Relaxed structures from a DFT study of a Si dangling bond (backed by three Si, a model of the Pb1 centre) near the interface of SiO2 on Si(001) (model 3)

They can include metastable forms and reference structures, such as a clean host or a free molecule. Learned potentials proposed many of the starting structures, and made any amorphous part.

A reaction's end (H7O69Si133, net moment 1 μB), relaxed in HSE06:
209
Lattice="10.8886 0 0 0 10.8886 0 0.5359 0.1607 30.0152" pbc="T T T"
O 2.819 8.193 0.174
O 8.315 2.714 0.274
Si 1.665 7.101 0.622
Si 3.937 9.316 0.643
Si 1.294 1.289 0.731
Si 4.415 4.112 0.65
Si 7.251 1.566 0.793
Si 7.464 7.387 0.796
Si 9.154 9.109 0.764
Si 9.43 3.781 0.851
Si 2.832 5.418 1.861
Si 2.829 0.031 1.985
Si 8.325 5.524 1.991
Si 0.098 8.208 1.984
Si 5.582 8.215 1.958
Si 5.677 2.77 2.075
Si 8.305 10.85 2.111
Si 0.048 2.623 2.184
Si 4.224 1.388 3.34
Si 1.493 4.094 3.327
Si 4.225 6.77 3.274
Si 6.981 4.17 3.412
Si 9.718 6.796 3.39
Si 1.456 9.57 3.361
Si 6.843 9.573 3.419
Si 9.633 1.275 3.528
Si 2.854 8.158 4.642
Si 2.854 2.745 4.697
Si 0.167 5.438 4.741
Si 5.557 5.476 4.731
Si 8.279 8.174 4.694
Si 5.531 0.047 4.771
Si 8.292 2.744 4.764
Si 0.144 10.854 4.823
Si 1.5 1.385 6.094
Si 6.912 1.401 6.11
Si 4.205 4.103 6.077
Si 9.68 4.083 6.097
Si 1.52 6.822 6.067
Si 6.928 6.831 6.084
Si 4.172 9.525 6.064
Si 9.626 9.504 6.111
Si 5.557 2.756 7.449
Si 8.295 5.448 7.422
Si 2.858 5.466 7.445
Si 5.555 8.193 7.433
Si 11.015 8.152 7.429
Si 2.835 10.892 7.436
Si 8.28 10.907 7.447
Si 0.133 2.725 7.463
Si 4.193 1.382 8.775
Si 9.642 1.371 8.821
Si 1.496 4.094 8.798
Si 6.937 4.102 8.8
Si 4.212 6.83 8.815
Si 9.662 6.792 8.782
Si 1.463 9.534 8.789
Si 6.903 9.56 8.799
Si 11.017 5.438 10.147
Si 8.28 8.16 10.099
Si 5.538 10.941 10.143
Si 2.858 2.736 10.15
Si 8.275 2.739 10.18
Si 5.586 5.462 10.157
Si 2.828 8.195 10.161
Si 11.006 10.886 10.162
Si 1.501 1.367 11.497
Si 6.863 1.405 11.536
Si 4.228 4.096 11.511
Si 9.662 4.098 11.524
Si 1.487 6.79 11.507
Si 6.952 6.824 11.506
Si 9.612 9.504 11.469
Si 4.173 9.602 11.502
Si 11.039 2.718 12.838
Si 10.948 8.115 12.816
Si 5.565 8.231 12.778
Si 8.204 10.843 12.787
Si 2.894 5.46 12.865
Si 8.307 5.464 12.889
Si 2.834 10.941 12.925
Si 5.533 2.781 12.961
Si 9.59 1.316 14.045
Si 1.417 9.469 14.119
Si 1.536 4.067 14.199
Si 4.27 6.902 14.166
Si 6.864 9.526 14.223
Si 6.94 4.171 14.295
Si 9.64 6.811 14.295
Si 4.172 1.423 14.366
Si 10.857 10.765 15.392
Si 8.333 2.681 15.471
Si 11.08 5.419 15.547
Si 2.814 8.19 15.478
Si 5.75 5.768 15.609
Si 8.22 8.183 15.613
Si 5.56 10.903 15.637
Si 3.001 2.993 15.738
O 0.982 0.886 16.184
Si 10.038 3.686 16.676
Si 4.206 4.641 16.824
Si 1.784 6.583 16.838
Si 7.24 1.151 16.877
Si 4.004 9.625 16.866
Si 9.358 9.743 16.868
O 2.262 2.667 17.216
Si 6.896 7.108 17.239
Si 0.745 2.077 17.258
O 3.012 5.637 17.375
O 8.322 10.912 17.387
H 3.092 10.557 17.584
O 5.03 4.041 18.095
O 1.06 7.257 18.129
O 6.709 1.986 18.172
O 9.934 8.973 18.198
Si 5.368 8.522 18.371
O 11.157 1.364 18.62
Si 6.306 3.4 18.839
O 7.597 4.401 18.85
H 1.349 4.501 18.869
O 9.572 6.395 18.886
Si 10.596 7.664 18.896
H 0.628 4.518 19.053
Si 8.001 5.972 19.087
O 5.979 9.793 19.237
O 4.745 7.504 19.508
Si 10.887 1.227 20.196
O 5.821 3.13 20.34
O 11.017 8.083 20.398
O 9.296 1.139 20.537
O 4.681 0.782 20.737
O 7.741 6.26 20.68
Si 5.635 10.373 20.716
O 0.664 10.718 20.689
O 0.634 2.519 20.89
O 3.246 2.928 21.019
Si 4.554 7.641 21.115
Si 4.723 2.331 21.208
Si 10.914 9.384 21.349
O 7.019 10.825 21.392
O 3.048 7.18 21.473
O 4.864 9.186 21.514
Si 8.578 0.183 21.64
O 1.575 4.886 21.565
O 9.337 9.646 21.618
Si 1.807 3.27 21.689
O 5.563 6.701 21.946
Si 7.043 6.097 22.141
Si 2.36 6.035 22.383
O 6.982 4.549 22.625
O 5.238 2.508 22.734
O 0.783 9.12 22.739
O 8.759 0.862 23.083
O 1.684 2.716 23.194
O 3.536 5.245 23.158
O 7.775 6.936 23.322
O 1.411 6.707 23.494
Si 6.223 3.476 23.58
H 2.104 3.186 23.918
Si 0.691 8.072 23.959
O 10.055 7.729 24.282
O 7.246 2.541 24.402
Si 8.108 1.181 24.513
O 5.365 4.297 24.681
Si 3.968 5.091 24.692
Si 8.605 7.208 24.686
O 7.18 10.809 24.969
O 1.374 8.699 25.26
O 2.775 4.207 25.354
O 4.114 6.54 25.368
O 9.337 1.436 25.529
O 8.731 5.815 25.52
O 7.953 8.36 25.632
O 5.444 8.821 25.771
Si 6.891 9.545 25.946
H 2.882 10.614 25.924
O 0.774 2.691 26.189
Si 2.162 9.45 26.45
Si 4.555 7.646 26.461
Si 2.052 3.562 26.647
Si 10.168 2.233 26.652
O 9.364 3.608 26.984
Si 8.982 5.188 26.991
O 3.233 8.368 27.054
O 3.14 2.613 27.364
O 5.316 4.145 27.446
O 6.943 10.161 27.453
O 1.644 4.769 27.626
O 5.401 6.829 27.586
O 1.104 9.958 27.567
O 10.201 6.019 27.69
O 5.393 1.438 27.765
O 7.619 5.371 27.833
O 10.355 1.182 27.878
Si 4.592 2.812 28.037
Si 6.04 5.439 28.126
Si 6.166 0.218 28.513
Si 0.582 5.524 28.575
Si 11.033 10.769 28.583
O 9.933 9.746 29.204
O 1.378 6.717 29.315
O 5.106 10.186 29.323
H 7.718 7.301 29.38
O 7.218 0.916 29.511
O 4.43 3.113 29.619
O 10.894 4.459 29.633
O 5.797 5.34 29.731
H 2.381 2.393 29.774
O 0.966 0.356 29.885

A reaction's end (H7O69Si133, net moment 1 μB), relaxed in HSE06:
209
Lattice="10.8886 0 0 0 10.8886 0 0.5359 0.1607 30.0152" pbc="T T T"
O 2.82 8.186 0.177
O 8.317 2.708 0.273
Si 4.405 4.116 0.642
Si 1.666 7.095 0.624
Si 3.937 9.309 0.646
Si 1.292 1.278 0.727
Si 7.248 1.563 0.788
Si 7.465 7.38 0.799
Si 9.152 9.104 0.764
Si 9.433 3.774 0.854
Si 2.83 5.414 1.868
Si 2.827 0.023 1.987
Si 8.328 5.517 1.993
Si 0.097 8.203 1.984
Si 5.584 8.208 1.962
Si 5.673 2.77 2.065
Si 8.302 10.845 2.11
Si 0.05 2.613 2.185
Si 4.226 1.383 3.337
Si 1.494 4.084 3.33
Si 4.228 6.764 3.28
Si 6.981 4.162 3.411
Si 9.72 6.79 3.392
Si 1.458 9.562 3.363
Si 6.845 9.566 3.421
Si 9.633 1.266 3.529
Si 2.856 8.151 4.648
Si 2.858 2.737 4.7
Si 0.17 5.431 4.744
Si 5.561 5.468 4.734
Si 8.283 8.167 4.698
Si 5.534 0.042 4.771
Si 8.294 2.737 4.765
Si 0.146 10.845 4.825
Si 1.505 1.375 6.096
Si 6.917 1.393 6.114
Si 4.21 4.094 6.082
Si 9.683 4.075 6.101
Si 1.524 6.813 6.072
Si 6.933 6.823 6.088
Si 4.177 9.518 6.067
Si 9.631 9.495 6.116
Si 8.301 5.441 7.428
Si 0.132 8.143 7.436
Si 5.56 8.186 7.437
Si 2.84 10.884 7.441
Si 0.14 2.716 7.465
Si 5.564 2.748 7.456
Si 2.864 5.456 7.45
Si 8.286 10.898 7.452
Si 4.2 1.373 8.781
Si 9.651 1.361 8.826
Si 1.505 4.082 8.804
Si 6.945 4.095 8.807
Si 4.22 6.821 8.82
Si 9.668 6.784 8.79
Si 1.471 9.524 8.796
Si 6.91 9.55 8.806
Si 8.286 8.152 10.11
Si 5.545 10.932 10.149
Si 2.871 2.727 10.161
Si 8.287 2.731 10.185
Si 11.025 5.425 10.15
Si 5.596 5.456 10.166
Si 2.837 8.185 10.167
Si 11.015 10.876 10.169
Si 1.515 1.353 11.504
Si 6.874 1.398 11.538
Si 4.243 4.088 11.524
Si 9.672 4.089 11.533
Si 1.498 6.773 11.509
Si 6.959 6.816 11.52
Si 9.621 9.495 11.48
Si 4.185 9.589 11.511
Si 11.056 2.709 12.841
Si 10.955 8.091 12.818
Si 5.574 8.222 12.798
Si 8.212 10.839 12.795
Si 2.907 5.451 12.876
Si 8.317 5.455 12.904
Si 2.847 10.925 12.934
Si 5.558 2.775 12.973
Si 9.598 1.314 14.046
Si 1.428 9.439 14.115
Si 1.559 4.055 14.204
Si 4.277 6.892 14.188
Si 6.879 9.523 14.237
Si 6.962 4.164 14.325
Si 9.654 6.794 14.312
Si 4.196 1.411 14.365
Si 10.874 10.751 15.368
Si 8.375 2.677 15.499
Si 2.813 8.176 15.503
Si 11.099 5.393 15.558
Si 5.758 5.761 15.636
Si 8.243 8.185 15.625
Si 3.034 2.973 15.738
Si 5.578 10.902 15.653
O 1.044 0.869 16.109
Si 10.103 3.652 16.745
Si 4.208 4.628 16.844
Si 7.263 1.155 16.894
Si 1.783 6.561 16.865
Si 4.003 9.632 16.87
Si 9.386 9.753 16.874
Si 0.808 2.015 17.226
O 2.323 2.607 17.223
Si 6.9 7.129 17.248
O 3.004 5.608 17.398
O 8.339 10.91 17.401
H 3.093 10.565 17.587
O 5.01 4.011 18.118
H 9.69 4.047 18.103
O 6.747 2.008 18.185
O 1.054 7.202 18.169
O 9.982 8.989 18.196
Si 5.369 8.539 18.375
O 11.178 1.259 18.556
Si 6.304 3.407 18.859
O 7.546 4.457 18.889
O 9.545 6.444 18.939
Si 10.606 7.679 18.924
Si 7.975 6.019 19.122
O 5.98 9.817 19.229
O 4.762 7.524 19.522
Si 10.909 1.245 20.143
O 5.838 3.115 20.361
O 11.04 8.132 20.413
O 9.323 1.183 20.517
O 4.664 0.786 20.74
O 0.662 2.598 20.71
O 7.713 6.303 20.714
Si 5.647 10.399 20.709
O 0.69 10.773 20.726
O 3.256 2.956 20.995
Si 4.562 7.671 21.128
Si 4.716 2.334 21.211
O 1.597 4.951 21.431
Si 10.927 9.433 21.365
O 7.034 10.881 21.355
O 3.044 7.25 21.479
O 4.908 9.206 21.527
Si 8.59 0.238 21.621
Si 1.795 3.334 21.581
O 9.347 9.699 21.613
O 5.53 6.705 21.974
Si 7.014 6.109 22.168
Si 2.337 6.073 22.329
O 6.953 4.555 22.634
O 5.21 2.508 22.744
O 0.774 9.162 22.766
O 8.742 0.919 23.067
O 1.576 2.795 23.083
H 9.888 4.245 23.103
O 3.481 5.258 23.13
O 1.352 6.708 23.431
O 7.738 6.942 23.354
Si 6.19 3.483 23.587
H 1.999 3.23 23.827
Si 0.667 8.073 23.949
O 10.029 7.746 24.27
O 7.206 2.551 24.421
Si 8.086 1.198 24.506
O 5.317 4.315 24.668
Si 3.919 5.107 24.665
Si 8.59 7.216 24.702
O 7.174 10.807 24.946
O 2.73 4.216 25.324
O 4.071 6.554 25.346
O 1.367 8.645 25.267
O 9.312 1.445 25.528
O 8.732 5.825 25.534
O 7.947 8.368 25.653
O 5.436 8.82 25.749
Si 6.878 9.552 25.935
H 2.844 10.601 25.885
O 0.758 2.683 26.177
Si 4.542 7.648 26.441
Si 2.145 9.437 26.438
Si 10.152 2.233 26.65
Si 2.033 3.564 26.626
O 9.359 3.611 26.992
Si 8.976 5.191 27.003
O 3.235 8.382 27.054
O 3.13 2.623 27.339
O 5.314 4.14 27.436
O 6.923 10.174 27.439
O 1.626 4.767 27.612
O 5.392 6.822 27.556
O 1.088 9.951 27.554
O 10.191 6.021 27.71
O 5.37 1.437 27.769
O 7.609 5.37 27.838
O 10.344 1.177 27.871
Si 4.575 2.818 28.028
Si 6.028 5.439 28.115
Si 6.153 0.221 28.512
Si 0.579 5.519 28.579
Si 11.024 10.764 28.576
O 9.927 9.741 29.204
O 1.385 6.708 29.316
O 5.106 10.182 29.328
H 7.717 7.293 29.383
O 7.213 0.919 29.503
O 4.408 3.125 29.609
O 10.902 4.45 29.638
O 5.775 5.35 29.719
H 2.381 2.381 29.771
O 0.966 0.35 29.874
